Relaxed structures from a DFT study of As on Si's site next to interstitial H in SiC (P63mc); 4H polytype

They can include metastable forms, forms that only their symmetry keeps from distorting, and reference structures, such as a clean host or a free molecule. Many lattices were held, and may come from another functional. Learned potentials proposed many of the starting structures, and made any amorphous part.

A supercell with the defect (1 As, 48 C, 1 H and 47 Si atoms), relaxed in r2SCAN:
97
Lattice="9.2337 5.3311 0 -9.2337 5.3311 0 0 5.3311 10.0772" pbc="T T T"
Si -1.545 2.655 -0.001
Si 1.507 2.652 0.002
As 4.617 2.704 0.018
Si -6.174 5.32 0.003
Si -3.058 5.321 0.003
Si 0.015 5.329 0
Si 3.137 5.327 0.038
Si 6.098 5.327 0.037
Si 9.221 5.328 0
Si -1.508 7.983 0.002
H 4.616 4.489 0.665
C -1.535 2.673 1.891
C 1.539 2.668 1.891
C -6.159 5.327 1.89
C -3.075 5.327 1.89
C -0.006 5.333 1.891
C 3.031 5.363 1.93
C 6.202 5.363 1.928
C -1.54 8 1.892
C 1.535 8.003 1.891
C 4.617 7.998 1.89
C 0.007 10.663 1.89
C -4.618 7.957 1.957
Si -0.002 1.776 2.521
Si -4.616 4.441 2.521
Si -1.535 4.442 2.52
Si 1.529 4.452 2.533
Si 4.617 4.473 2.45
Si -6.178 7.088 2.541
Si -3.055 7.089 2.541
Si 0.003 7.107 2.522
Si 3.068 7.12 2.532
Si 6.166 7.121 2.532
Si -1.527 9.782 2.532
Si 1.536 9.773 2.519
C -1.538 4.442 4.414
C 1.535 4.438 4.423
C -6.159 7.107 4.422
C -3.073 7.107 4.422
C 0 7.105 4.414
C 3.079 7.114 4.423
C 6.156 7.114 4.423
C -4.615 9.775 4.39
C -1.532 9.769 4.423
C 1.54 9.773 4.414
C 4.618 9.776 4.416
C 0.001 12.436 4.414
Si -3.076 5.332 5.039
Si -0.001 5.33 5.042
Si 3.084 5.328 5.027
Si -7.698 7.996 5.045
Si -4.616 8.012 5.026
Si -1.534 7.996 5.045
Si 1.536 7.996 5.034
Si 4.617 7.999 5.04
Si 7.699 7.996 5.034
Si -3.082 10.659 5.027
Si 0.002 10.661 5.042
Si 3.077 10.663 5.039
C -0.003 5.331 6.93
C -4.617 8.005 6.911
C -1.54 7.994 6.931
C 1.53 7.994 6.917
C 4.616 7.997 6.935
C -6.158 10.662 6.921
C -3.076 10.662 6.921
C 0.003 10.662 6.93
C 3.078 10.664 6.924
C 6.155 10.664 6.924
C -1.531 13.326 6.917
C 1.539 13.325 6.931
Si 3.063 8.886 7.527
Si 6.169 8.886 7.527
Si -4.618 11.542 7.538
Si 4.616 11.566 7.547
Si -1.543 6.219 7.57
Si 1.536 6.219 7.553
Si -6.156 8.886 7.553
Si -3.079 8.887 7.552
Si -0.005 8.885 7.557
Si -1.537 11.55 7.553
Si 1.541 11.55 7.569
Si 0.003 14.217 7.557
C 3.016 8.884 9.417
C 6.216 8.884 9.416
C -4.618 11.517 9.442
C 4.617 11.603 9.419
C -1.555 6.21 9.461
C 1.531 6.216 9.452
C -6.16 8.891 9.451
C -3.075 8.892 9.45
C -0.008 8.884 9.453
C -1.533 11.548 9.453
C 1.555 11.541 9.46
C 0.006 14.215 9.453
Si -4.617 8.011 10.071
Si 1.547 13.317 10.076

A supercell with the defect (1 As, 48 C, 1 H and 47 Si atoms), relaxed in HSE06:
97
Lattice="9.2337 5.3311 0 -9.2337 5.3311 0 0 5.3311 10.0772" pbc="T T T"
Si 1.507 2.652 0.002
As 4.617 2.704 0.017
Si -6.174 5.321 0.003
Si -3.059 5.321 0.002
Si 0.014 5.329 0
Si 3.136 5.327 0.038
Si 6.099 5.327 0.037
Si 9.221 5.329 0
Si -1.508 7.983 0.002
H 4.615 4.49 0.664
C -1.535 2.673 1.891
C 1.539 2.668 1.891
C -6.159 5.327 1.891
C -3.075 5.327 1.89
C -0.006 5.333 1.891
C 3.032 5.363 1.929
C 6.201 5.362 1.928
C -1.54 7.999 1.892
C 1.535 8.003 1.891
C 4.617 7.998 1.891
C 0.007 10.663 1.891
C -4.618 7.957 1.953
Si -0.002 1.775 2.521
Si -4.616 4.441 2.521
Si -1.535 4.442 2.52
Si 1.529 4.451 2.533
Si 4.617 4.472 2.451
Si -6.178 7.089 2.54
Si -3.055 7.089 2.54
Si 0.003 7.107 2.522
Si 3.069 7.12 2.532
Si 6.166 7.121 2.532
Si -1.527 9.782 2.532
Si 1.536 9.773 2.52
C -1.538 4.442 4.414
C 1.535 4.438 4.423
C -6.159 7.107 4.422
C -3.073 7.107 4.422
C 0 7.105 4.414
C 3.079 7.114 4.423
C 6.156 7.114 4.424
C -4.615 9.774 4.39
C -1.532 9.769 4.423
C 1.54 9.773 4.414
C 4.618 9.776 4.416
C 0.001 12.435 4.414
Si -3.076 5.332 5.039
Si -0.001 5.33 5.042
Si 3.084 5.327 5.026
Si -7.698 7.996 5.045
Si -4.616 8.012 5.026
Si -1.535 7.996 5.045
Si 1.536 7.996 5.034
Si 4.617 7.999 5.04
Si 7.699 7.996 5.034
Si -3.082 10.659 5.026
Si 0.002 10.661 5.042
Si 3.077 10.663 5.039
C -0.003 5.331 6.93
C -4.617 8.005 6.911
C -1.54 7.994 6.931
C 1.53 7.994 6.918
C 4.616 7.997 6.935
C -6.158 10.662 6.921
C -3.076 10.662 6.921
C 0.003 10.662 6.93
C 3.078 10.664 6.924
C 6.155 10.664 6.924
C -1.531 13.326 6.918
C 1.539 13.325 6.931
Si 3.063 8.886 7.527
Si 6.169 8.886 7.527
Si -4.618 11.543 7.539
Si 4.616 11.566 7.547
Si -1.543 6.219 7.57
Si 1.536 6.219 7.553
Si -6.156 8.886 7.553
Si -3.079 8.887 7.552
Si -0.005 8.885 7.557
Si -1.537 11.55 7.553
Si 1.541 11.55 7.569
Si 0.003 14.217 7.557
C 3.019 8.883 9.418
C 6.213 8.882 9.418
C -4.618 11.521 9.443
C 4.617 11.602 9.42
C -1.555 6.21 9.461
C 1.531 6.216 9.452
C -6.159 8.891 9.451
C -3.075 8.892 9.45
C -0.009 8.885 9.453
C -1.533 11.548 9.453
C 1.555 11.54 9.46
C 0.006 14.215 9.453
Si -4.617 8.011 10.071
Si -1.546 7.986 10.076
Si 1.547 13.317 10.076

A supercell with the defect (1 As, 48 C, 1 H and 47 Si atoms), relaxed in PBEsol:
97
Lattice="9.2337 5.3311 0 -9.2337 5.3311 0 0 5.3311 10.0772" pbc="T T T"
Si -1.545 2.656 -0.001
Si 1.506 2.652 0.003
As 4.617 2.705 0.018
Si -6.174 5.32 0.003
Si -3.058 5.321 0.003
Si 0.014 5.329 0
Si 3.13 5.33 0.035
Si 6.105 5.329 0.034
Si 9.222 5.328 0
Si -1.507 7.983 0.003
H 4.615 4.488 0.664
C -1.536 2.673 1.891
C 1.538 2.668 1.892
C -6.159 5.327 1.891
C -3.075 5.327 1.89
C -0.006 5.333 1.89
C 3.032 5.362 1.929
C 6.2 5.361 1.927
C -1.54 7.999 1.892
C 1.535 8.003 1.891
C 4.617 7.998 1.891
C 0.007 10.663 1.89
C -4.618 7.958 1.959
Si -0.003 1.775 2.521
Si -4.616 4.441 2.521
Si -1.535 4.442 2.519
Si 1.528 4.451 2.532
Si 4.617 4.472 2.459
Si -6.179 7.088 2.541
Si -3.054 7.088 2.541
Si 0.003 7.106 2.522
Si 3.069 7.12 2.532
Si 6.166 7.121 2.532
Si -1.526 9.781 2.532
Si 1.536 9.773 2.519
C -1.538 4.442 4.413
C 1.535 4.437 4.423
C -6.159 7.107 4.423
C -3.073 7.107 4.423
C 0 7.104 4.413
C 3.08 7.114 4.423
C 6.156 7.114 4.424
C -4.615 9.775 4.391
C -1.532 9.769 4.423
C 1.541 9.773 4.413
C 4.618 9.776 4.416
C 0.002 12.435 4.413
Si -3.075 5.332 5.039
Si -0.001 5.33 5.042
Si 3.083 5.328 5.027
Si -7.698 7.996 5.045
Si -4.616 8.012 5.026
Si -1.534 7.996 5.045
Si 1.536 7.996 5.033
Si 4.617 8 5.041
Si 7.699 7.996 5.033
Si -3.081 10.659 5.027
Si 0.003 10.661 5.042
Si 3.077 10.663 5.039
C -0.003 5.331 6.93
C -4.617 8.005 6.911
C -1.54 7.994 6.931
C 1.529 7.994 6.917
C 4.616 7.997 6.937
C -6.159 10.662 6.921
C -3.075 10.662 6.921
C 0.003 10.662 6.93
C 3.077 10.665 6.924
C 6.155 10.665 6.924
C -1.53 13.325 6.916
C 1.539 13.325 6.931
Si 3.062 8.887 7.526
Si 6.169 8.887 7.526
Si -4.618 11.542 7.539
Si 4.616 11.566 7.547
Si -1.542 6.22 7.569
Si 1.536 6.219 7.553
Si -6.156 8.886 7.553
Si -3.08 8.886 7.552
Si -0.005 8.886 7.557
Si -1.537 11.551 7.553
Si 1.54 11.551 7.569
Si 0.002 14.217 7.557
C -3.075 8.891 9.45
C 3.014 8.886 9.417
C 6.217 8.885 9.416
C -4.618 11.516 9.442
C 4.617 11.601 9.42
C -1.554 6.211 9.461
C 1.532 6.216 9.452
C -6.16 8.89 9.45
C -0.009 8.885 9.453
C -1.533 11.548 9.452
C 1.554 11.541 9.459
C 0.007 14.216 9.452
Si -4.617 8.011 10.072
Si 1.546 13.317 10.076

A supercell with the defect (1 As, 48 C, 1 H and 47 Si atoms), relaxed in RPBE:
97
Lattice="9.2337 5.3311 0 -9.2337 5.3311 0 0 5.3311 10.0772" pbc="T T T"
Si 1.505 2.652 0.002
As 4.617 2.704 0.018
Si -6.175 5.319 0.003
Si -3.058 5.32 0.003
Si 0.014 5.329 -0.001
Si 3.132 5.33 0.037
Si 6.103 5.329 0.036
Si 9.221 5.329 -0.001
Si -1.506 7.983 0.002
H 4.615 4.49 0.665
C -1.535 2.673 1.891
C 1.539 2.668 1.892
C -6.159 5.327 1.891
C -3.075 5.327 1.89
C -0.006 5.333 1.89
C 3.031 5.363 1.93
C 6.202 5.362 1.929
C -1.54 8 1.892
C 1.534 8.003 1.891
C 4.617 7.998 1.891
C 0.007 10.663 1.89
C -4.618 7.957 1.965
Si -0.003 1.775 2.521
Si -4.616 4.441 2.522
Si -1.535 4.442 2.52
Si 1.528 4.451 2.533
Si 4.617 4.473 2.457
Si -6.179 7.088 2.542
Si -3.053 7.088 2.543
Si 0.003 7.107 2.522
Si 3.069 7.121 2.533
Si 6.166 7.122 2.533
Si -1.526 9.782 2.533
Si 1.536 9.773 2.519
C -1.538 4.442 4.413
C 1.535 4.437 4.423
C -6.159 7.107 4.423
C -3.072 7.107 4.424
C 0 7.104 4.413
C 3.08 7.114 4.424
C 6.156 7.114 4.424
C -4.615 9.775 4.39
C -1.532 9.769 4.423
C 1.54 9.773 4.413
C 4.618 9.776 4.416
C 0.002 12.435 4.413
Si -3.075 5.332 5.039
Si -0.001 5.33 5.042
Si 3.083 5.327 5.026
Si -7.699 7.996 5.045
Si -4.616 8.012 5.026
Si -1.534 7.996 5.046
Si 1.536 7.996 5.033
Si 4.617 8 5.041
Si 7.7 7.996 5.033
Si -3.081 10.659 5.027
Si 0.003 10.661 5.042
Si 3.077 10.663 5.039
C -0.004 5.331 6.93
C -4.617 8.005 6.911
C -1.54 7.994 6.931
C 1.529 7.994 6.917
C 4.616 7.997 6.937
C -6.159 10.662 6.92
C -3.075 10.662 6.921
C 0.003 10.661 6.93
C 3.078 10.665 6.923
C 6.155 10.665 6.924
C -1.53 13.325 6.916
C 1.539 13.325 6.931
Si 3.062 8.887 7.525
Si 6.17 8.887 7.525
Si -4.618 11.541 7.537
Si 4.616 11.566 7.546
Si -1.543 6.22 7.57
Si 1.536 6.219 7.553
Si -6.156 8.886 7.553
Si -3.08 8.886 7.552
Si -0.005 8.885 7.557
Si -1.537 11.551 7.553
Si 1.541 11.55 7.569
Si 0.003 14.217 7.557
C -3.075 8.89 9.45
C 3.01 8.888 9.415
C 6.222 8.887 9.414
C -4.618 11.511 9.44
C 4.617 11.602 9.419
C -1.555 6.211 9.461
C 1.532 6.216 9.451
C -6.16 8.889 9.45
C -0.01 8.885 9.453
C -1.533 11.548 9.452
C 1.555 11.54 9.459
C 0.008 14.216 9.452
Si -4.617 8.011 10.071
Si -1.545 7.986 10.076
Si 1.547 13.316 10.076
